Relaxed structures from a DFT study of In on P's site at the P core of the perfect 60° dislocation in InP (F-43m)

They can include metastable forms and reference structures, such as a clean host or a free molecule. Learned potentials proposed many of the starting structures, and made any amorphous part.

The defect in the dipole's cell (In289P287, charge -2, net moment 0.5 μB), relaxed in r2SCAN:
576
Lattice="19.6787 -20.5315 -0.9592 23.5939 20.5315 0.4259 0 0 16.707" pbc="T T T"
P 23.925 -3.847 -0.059
In 19.052 -2.971 -0.06
In 26.338 -2.992 -0.054
P 16.711 -3.874 0.039
P 21.709 -7.257 0.121
P 29.087 -7.183 0.141
In 24.115 -6.407 0.092
P 31.572 -3.562 0.094
P 21.515 -17.537 0.207
In 23.975 -16.661 0.201
P 24.14 -14.093 0.222
In 26.587 -13.257 0.233
P 26.643 -10.67 0.194
In 21.778 -9.817 0.196
In 29.076 -9.793 0.224
In 16.903 -6.414 0.199
In 31.515 -6.212 0.199
In 16.811 -16.689 0.266
P 16.956 -14.137 0.332
In 19.348 -13.243 0.257
P 19.379 -10.686 0.254
In 12.056 -2.973 0.302
In 14.632 -9.874 0.389
P 14.563 -7.352 0.39
In 34.195 -2.888 0.416
P 12.248 -10.725 0.531
In 9.816 -6.609 0.629
P 42.127 -0.467 0.582
In 37.472 0.435 0.612
P 35.011 -0.414 0.692
P 7.402 -7.346 0.75
P 9.82 -4.128 0.772
P 38.006 2.955 0.768
In 5.343 -2.933 0.925
In 33.447 4.058 0.942
In 35.859 7.293 0.887
P 33.442 6.564 1.001
In 1.298 0.466 1.106
P 31.088 3.183 1.078
In 31.013 10.673 1.1
P 6.013 -0.439 1.158
In 8.54 0.42 1.186
P 9.242 2.912 1.191
In 28.661 7.346 1.179
P 28.615 9.868 1.206
In 11.834 3.69 1.328
P 11.78 6.311 1.284
P 26.312 6.422 1.306
In 14.207 7.243 1.337
P 21.492 9.821 1.346
P 14.213 9.851 1.269
In 16.65 10.691 1.333
In 23.887 10.697 1.309
P 16.725 13.271 1.333
P 23.947 13.252 1.345
In 26.339 14.153 1.296
In 26.454 3.878 1.361
P 19.133 6.404 1.391
In 21.534 7.26 1.377
In 19.17 14.102 1.37
P 19.4 16.662 1.437
P 26.531 16.702 1.393
In 21.853 17.546 1.438
P 16.893 2.98 1.471
P 24.114 2.96 1.477
In 19.296 3.84 1.49
P 14.951 -0.516 1.559
P 22.171 -0.46 1.74
P 29.31 -0.422 1.717
In 17.299 0.426 1.665
In 24.535 0.427 1.722
P 20.278 -3.849 2.045
In 22.661 -2.99 2.006
In 31.424 0.84 1.991
P 27.668 -3.8 2.069
In 15.468 -3.019 2.096
In 30.117 -2.898 2.122
P 25.371 -7.245 2.192
In 20.486 -6.4 2.203
In 27.794 -6.375 2.213
P 17.939 -17.578 2.345
In 20.356 -16.663 2.3
P 20.526 -14.103 2.34
In 22.944 -13.234 2.31
P 22.991 -10.668 2.286
P 30.277 -10.704 2.331
In 18.19 -9.821 2.345
In 25.415 -9.819 2.276
P 18.107 -7.275 2.287
P 32.728 -7.151 2.313
In 15.809 -13.25 2.43
P 13.171 -3.957 2.399
P 15.815 -10.714 2.465
In 13.354 -6.47 2.465
In 35.199 -6.377 2.46
P 35.392 -3.803 2.512
In 11.051 -9.909 2.63
In 37.903 -2.996 2.571
P 11.011 -7.402 2.697
P 38.561 -0.487 2.696
In 41.008 0.425 2.678
In 34.041 0.675 2.814
In 6.287 -6.445 2.857
In 8.784 -3.202 2.882
In 36.948 3.914 2.869
P 6.376 -3.91 2.985
P 34.555 3.158 3.008
P 37.014 6.44 2.96
In 32.26 7.371 3.106
P 9.556 -0.752 3.243
P 2.426 -0.428 3.191
In 4.889 0.466 3.236
P 5.484 2.991 3.247
In 29.921 4.044 3.181
P 32.22 9.883 3.172
In 8.003 3.797 3.277
P 8.11 6.384 3.288
P 29.87 6.554 3.255
In 27.448 10.727 3.307
In 13.008 10.762 3.343
P 13.16 2.863 3.432
P 15.463 6.383 3.439
In 10.569 7.215 3.36
In 25.12 7.284 3.4
P 17.866 9.819 3.425
P 25.071 9.834 3.39
In 20.285 10.672 3.435
P 27.482 13.264 3.368
In 22.776 14.115 3.442
In 13.61 0.292 3.541
P 27.647 3.015 3.455
In 15.579 3.799 3.523
P 22.744 6.399 3.468
In 17.885 7.245 3.469
P 20.362 13.236 3.454
P 23.004 16.67 3.518
In 25.42 17.589 3.494
P 20.533 2.971 3.597
In 22.911 3.844 3.555
P 18.557 -0.451 3.793
P 25.761 -0.467 3.844
In 20.93 0.427 3.796
In 28.082 0.502 3.771
P 23.925 -3.845 4.118
In 19.04 -2.975 4.108
In 26.339 -2.989 4.124
P 16.695 -3.878 4.205
P 21.71 -7.255 4.296
P 29.086 -7.183 4.32
In 24.116 -6.405 4.268
P 31.57 -3.563 4.271
P 21.518 -17.534 4.382
In 16.808 -16.688 4.439
In 23.978 -16.659 4.375
P 24.14 -14.092 4.399
In 26.589 -13.262 4.413
In 19.346 -13.239 4.43
P 19.38 -10.684 4.428
P 26.644 -10.674 4.372
In 21.779 -9.814 4.371
In 29.076 -9.793 4.407
In 16.9 -6.418 4.373
In 31.514 -6.213 4.377
P 11.444 -0.658 4.402
P 16.956 -14.137 4.504
P 14.545 -7.324 4.544
In 14.624 -9.852 4.554
In 12.079 -3.12 4.551
In 34.19 -2.889 4.591
P 12.245 -10.713 4.704
In 9.827 -6.614 4.806
P 42.135 -0.469 4.758
In 37.456 0.436 4.784
P 7.412 -7.331 4.932
P 34.993 -0.411 4.866
P 38.003 2.954 4.943
P 9.807 -4.125 4.963
In 5.361 -2.936 5.094
In 33.449 4.061 5.118
In 35.86 7.302 5.062
P 33.444 6.568 5.177
P 6.057 -0.454 5.303
In 8.602 0.376 5.315
In 1.309 0.466 5.284
P 31.092 3.183 5.257
In 31.02 10.685 5.277
P 9.228 2.893 5.372
In 28.664 7.354 5.355
P 14.21 9.83 5.444
P 28.622 9.878 5.383
In 11.806 3.619 5.492
In 26.454 3.881 5.539
P 11.779 6.262 5.452
P 26.315 6.427 5.484
In 14.194 7.217 5.512
P 21.489 9.815 5.522
In 16.644 10.678 5.508
In 23.885 10.695 5.484
P 16.723 13.26 5.508
P 23.952 13.251 5.52
In 19.167 14.097 5.545
In 26.346 14.153 5.469
P 16.871 2.961 5.644
P 19.122 6.393 5.568
In 21.525 7.254 5.552
P 19.401 16.657 5.613
P 26.547 16.701 5.565
In 21.854 17.544 5.614
P 14.937 -0.542 5.728
P 24.115 2.961 5.656
In 19.276 3.829 5.663
In 17.282 0.414 5.839
P 22.164 -0.461 5.918
P 29.317 -0.418 5.892
In 24.529 0.427 5.898
P 20.272 -3.849 6.216
P 27.67 -3.798 6.245
In 22.656 -2.99 6.18
In 31.424 0.849 6.196
In 15.501 -3.014 6.286
In 30.119 -2.896 6.301
In 25.414 -9.816 6.449
P 25.372 -7.243 6.367
In 20.485 -6.4 6.377
In 27.794 -6.372 6.389
P 17.937 -17.58 6.515
In 20.351 -16.656 6.47
P 20.524 -14.099 6.513
In 22.94 -13.227 6.482
P 22.991 -10.663 6.46
P 30.277 -10.725 6.505
In 18.191 -9.823 6.52
P 18.107 -7.276 6.46
P 32.725 -7.161 6.488
In 15.81 -13.249 6.6
P 15.814 -10.712 6.624
In 35.195 -6.384 6.633
P 13.219 -3.979 6.641
In 13.365 -6.498 6.651
P 35.386 -3.808 6.685
In 37.894 -3 6.741
In 11.051 -9.909 6.81
In 40.987 0.427 6.837
P 11.013 -7.402 6.881
P 38.547 -0.49 6.863
In 6.288 -6.442 7.041
In 34.047 0.677 7.001
In 36.95 3.915 7.045
In 8.779 -3.176 7.086
P 37.015 6.443 7.134
P 6.376 -3.908 7.167
P 34.558 3.161 7.184
In 32.262 7.373 7.281
P 32.222 9.885 7.35
P 2.455 -0.428 7.359
In 4.939 0.453 7.392
P 5.481 2.988 7.422
In 29.922 4.05 7.355
P 29.871 6.559 7.43
P 9.535 -0.735 7.467
In 7.996 3.776 7.461
P 8.11 6.367 7.465
In 10.574 7.186 7.529
In 13.005 10.749 7.517
In 27.448 10.727 7.484
P 27.483 13.264 7.545
P 13.149 2.844 7.607
P 27.65 3.015 7.631
P 15.457 6.37 7.616
P 22.739 6.396 7.643
In 17.878 7.236 7.648
In 25.116 7.284 7.575
P 17.863 9.812 7.602
P 25.07 9.833 7.565
In 20.282 10.668 7.611
P 20.363 13.233 7.629
In 22.778 14.114 7.616
In 13.577 0.27 7.702
In 15.566 3.785 7.703
In 22.902 3.841 7.731
P 23.012 16.67 7.691
In 25.432 17.591 7.663
P 20.522 2.968 7.77
In 28.084 0.5 7.944
P 18.539 -0.457 7.97
P 25.764 -0.469 8.015
In 20.915 0.425 7.971
P 23.925 -3.847 8.291
In 19.05 -2.977 8.288
In 26.339 -2.991 8.299
In 24.117 -6.406 8.443
P 16.707 -3.882 8.394
P 31.572 -3.563 8.447
In 23.967 -16.647 8.54
P 26.641 -10.67 8.544
In 21.78 -9.816 8.548
P 21.711 -7.257 8.471
P 29.086 -7.185 8.494
P 21.509 -17.533 8.55
In 16.812 -16.693 8.613
P 24.135 -14.083 8.569
In 26.584 -13.256 8.58
In 19.348 -13.243 8.609
P 19.381 -10.686 8.604
In 29.077 -9.796 8.576
In 16.909 -6.422 8.552
In 31.514 -6.214 8.551
P 11.428 -0.665 8.611
P 16.959 -14.142 8.674
In 14.632 -9.88 8.725
P 14.564 -7.354 8.713
In 12.062 -3.121 8.757
In 34.193 -2.889 8.768
P 12.246 -10.72 8.88
P 42.104 -0.468 8.917
In 9.826 -6.619 8.993
P 35.009 -0.415 9.044
In 37.469 0.435 8.964
P 7.411 -7.336 9.112
P 38.006 2.955 9.119
P 9.794 -4.129 9.157
In 35.859 7.295 9.238
In 5.356 -2.933 9.276
In 33.448 4.059 9.295
In 1.265 0.473 9.415
P 31.09 3.182 9.431
P 33.443 6.566 9.353
P 6.054 -0.453 9.495
In 28.664 7.353 9.532
In 31.019 10.68 9.455
In 8.621 0.365 9.564
P 9.223 2.886 9.565
P 11.779 6.247 9.633
P 14.207 9.824 9.62
P 28.621 9.876 9.56
In 26.343 14.15 9.645
In 11.802 3.598 9.675
In 26.456 3.881 9.712
P 19.118 6.387 9.745
P 26.315 6.427 9.658
In 14.191 7.21 9.689
In 21.521 7.251 9.728
P 21.486 9.812 9.698
In 16.641 10.674 9.683
In 23.883 10.693 9.66
P 23.949 13.249 9.696
P 16.72 13.257 9.683
In 19.163 14.094 9.718
P 26.544 16.698 9.74
P 16.861 2.95 9.824
P 24.116 2.961 9.828
In 19.269 3.821 9.841
P 19.392 16.655 9.783
In 21.842 17.542 9.777
P 14.897 -0.55 9.935
In 17.256 0.399 10.019
P 22.176 -0.462 10.08
P 29.313 -0.421 10.069
In 24.538 0.428 10.069
In 31.428 0.839 10.345
P 20.28 -3.852 10.393
P 27.668 -3.8 10.421
In 22.663 -2.991 10.356
P 25.37 -7.244 10.545
In 15.51 -3.013 10.475
In 30.118 -2.899 10.475
In 20.354 -16.665 10.649
P 22.99 -10.667 10.64
In 25.413 -9.818 10.626
P 18.113 -7.279 10.638
In 20.491 -6.402 10.554
In 27.794 -6.375 10.564
P 17.937 -17.578 10.696
P 20.525 -14.105 10.693
In 22.942 -13.233 10.664
P 30.277 -10.716 10.677
In 18.193 -9.827 10.697
P 32.727 -7.155 10.663
In 15.814 -13.266 10.773
P 15.823 -10.733 10.795
In 13.375 -6.555 10.818
In 35.198 -6.38 10.808
P 13.246 -4.041 10.788
P 35.391 -3.805 10.862
In 37.901 -2.997 10.92
In 11.05 -9.924 10.988
P 38.56 -0.488 11.046
In 41.007 0.425 11.026
P 11.01 -7.418 11.062
In 6.284 -6.45 11.221
In 34.045 0.673 11.169
In 36.949 3.91 11.221
P 6.371 -3.915 11.345
In 8.777 -3.195 11.294
P 37.015 6.437 11.31
P 34.556 3.156 11.36
P 2.357 -0.426 11.503
In 4.787 0.49 11.478
In 29.921 4.04 11.532
In 32.259 7.364 11.458
P 32.218 9.875 11.526
P 5.463 2.996 11.583
In 7.986 3.806 11.633
P 8.103 6.389 11.635
P 29.868 6.551 11.606
In 10.57 7.197 11.697
In 25.12 7.284 11.75
P 25.069 9.833 11.74
In 27.446 10.726 11.66
In 13.006 10.757 11.69
P 27.478 13.262 11.722
P 9.521 -0.758 11.753
P 13.143 2.828 11.806
P 27.646 3.013 11.806
P 15.455 6.366 11.794
P 22.743 6.399 11.816
In 17.877 7.235 11.825
P 17.86 9.81 11.777
In 20.279 10.666 11.786
P 20.354 13.231 11.803
In 22.767 14.111 11.788
In 25.398 17.583 11.824
P 20.533 2.971 11.942
In 15.569 3.78 11.891
In 22.91 3.845 11.903
P 22.986 16.666 11.86
In 13.648 0.281 11.99
P 18.58 -0.455 12.12
In 20.945 0.429 12.135
In 28.083 0.5 12.122
P 25.762 -0.469 12.193
P 23.925 -3.847 12.47
In 19.058 -2.975 12.464
In 26.339 -2.991 12.476
In 24.116 -6.407 12.622
P 16.717 -3.879 12.574
P 31.571 -3.563 12.624
P 21.513 -17.536 12.734
In 23.972 -16.664 12.724
P 26.642 -10.67 12.723
In 21.778 -9.817 12.727
P 21.709 -7.257 12.651
P 29.086 -7.184 12.671
In 16.909 -6.422 12.726
In 31.515 -6.213 12.727
In 16.81 -16.691 12.795
P 24.139 -14.094 12.751
In 26.585 -13.256 12.763
In 19.347 -13.244 12.787
P 19.379 -10.687 12.784
In 29.076 -9.794 12.752
P 11.487 -0.829 12.781
P 16.955 -14.139 12.859
In 14.641 -9.909 12.896
P 14.581 -7.392 12.877
In 12.101 -3.315 12.926
In 34.193 -2.889 12.944
P 12.247 -10.729 13.058
P 42.129 -0.469 13.11
In 37.466 0.434 13.141
In 9.817 -6.653 13.182
P 35.001 -0.412 13.22
P 7.397 -7.355 13.29
P 38.005 2.953 13.297
P 9.777 -4.168 13.354
In 5.306 -2.946 13.43
In 35.858 7.288 13.415
In 33.447 4.054 13.471
P 33.441 6.56 13.53
P 5.819 -0.427 13.579
In 8.256 0.43 13.614
In 1.301 0.466 13.633
P 31.09 3.177 13.61
In 31.012 10.664 13.632
P 9.189 2.875 13.719
In 28.66 7.345 13.707
P 28.613 9.867 13.736
P 11.774 6.271 13.802
P 26.311 6.421 13.835
P 14.209 9.839 13.793
In 23.883 10.694 13.834
In 26.328 14.147 13.818
In 11.799 3.629 13.859
In 26.453 3.877 13.89
P 19.131 6.403 13.921
In 14.196 7.228 13.862
In 21.532 7.259 13.902
P 21.489 9.818 13.873
In 16.646 10.685 13.858
P 23.938 13.248 13.87
P 16.723 13.265 13.859
In 19.167 14.099 13.896
P 26.501 16.695 13.905
P 16.891 2.97 14.001
P 24.113 2.959 14.005
In 19.291 3.839 14.011
P 19.399 16.66 13.964
In 21.851 17.545 13.964
P 15.003 -0.502 14.146
P 29.314 -0.421 14.247
In 17.342 0.416 14.176
In 24.533 0.425 14.249
P 22.169 -0.461 14.265
In 22.661 -2.99 14.535
In 31.424 0.842 14.548
P 20.278 -3.849 14.575
P 27.668 -3.8 14.598
In 15.495 -3.004 14.64
P 25.37 -7.244 14.722
In 20.485 -6.4 14.733
In 27.794 -6.375 14.742
In 30.118 -2.899 14.654
In 20.355 -16.664 14.83
In 22.943 -13.235 14.84
P 22.99 -10.669 14.817
In 25.413 -9.817 14.805
P 18.107 -7.276 14.819
P 32.727 -7.152 14.841
P 17.938 -17.579 14.875
P 20.525 -14.105 14.87
P 30.278 -10.709 14.855
In 18.189 -9.824 14.876
In 15.811 -13.254 14.96
P 15.814 -10.718 14.992
In 13.402 -6.584 14.983
In 35.199 -6.378 14.987
P 13.279 -4.096 14.999
P 35.391 -3.803 15.04
In 37.902 -2.997 15.099
In 11.048 -9.929 15.166
P 11.025 -7.427 15.241
P 38.56 -0.488 15.222
In 41.006 0.424 15.205
In 6.247 -6.485 15.392
In 34.048 0.675 15.353
In 36.95 3.911 15.4
P 6.275 -3.958 15.507
In 8.666 -3.238 15.461
In 11.418 -0.645 15.519
P 34.557 3.158 15.539
P 37.015 6.438 15.49
In 32.258 7.361 15.635
P 8.965 -0.724 15.704
P 2.424 -0.429 15.723
In 29.918 4.043 15.707
P 32.217 9.871 15.704
In 4.89 0.47 15.765
P 5.478 2.993 15.775
In 7.994 3.795 15.802
P 8.108 6.383 15.817
P 29.866 6.551 15.783
In 27.434 10.708 15.838
In 10.569 7.206 15.874
In 25.115 7.277 15.928
P 25.058 9.824 15.918
In 13.008 10.76 15.868
P 27.446 13.24 15.896
P 27.646 3.011 15.984
P 13.242 3.055 15.984
P 22.739 6.396 15.996
P 15.502 6.465 15.968
In 17.922 7.292 16
P 17.883 9.855 15.955
In 20.301 10.691 15.964
P 20.367 13.251 15.983
In 22.781 14.122 15.971
P 23.003 16.675 16.046
In 25.419 17.59 16.021
P 20.531 2.972 16.122
In 22.909 3.842 16.083
In 15.66 3.903 16.062
In 13.749 0.52 16.155
P 18.569 -0.449 16.325
In 20.938 0.43 16.326
In 28.079 0.497 16.299
P 25.759 -0.47 16.371
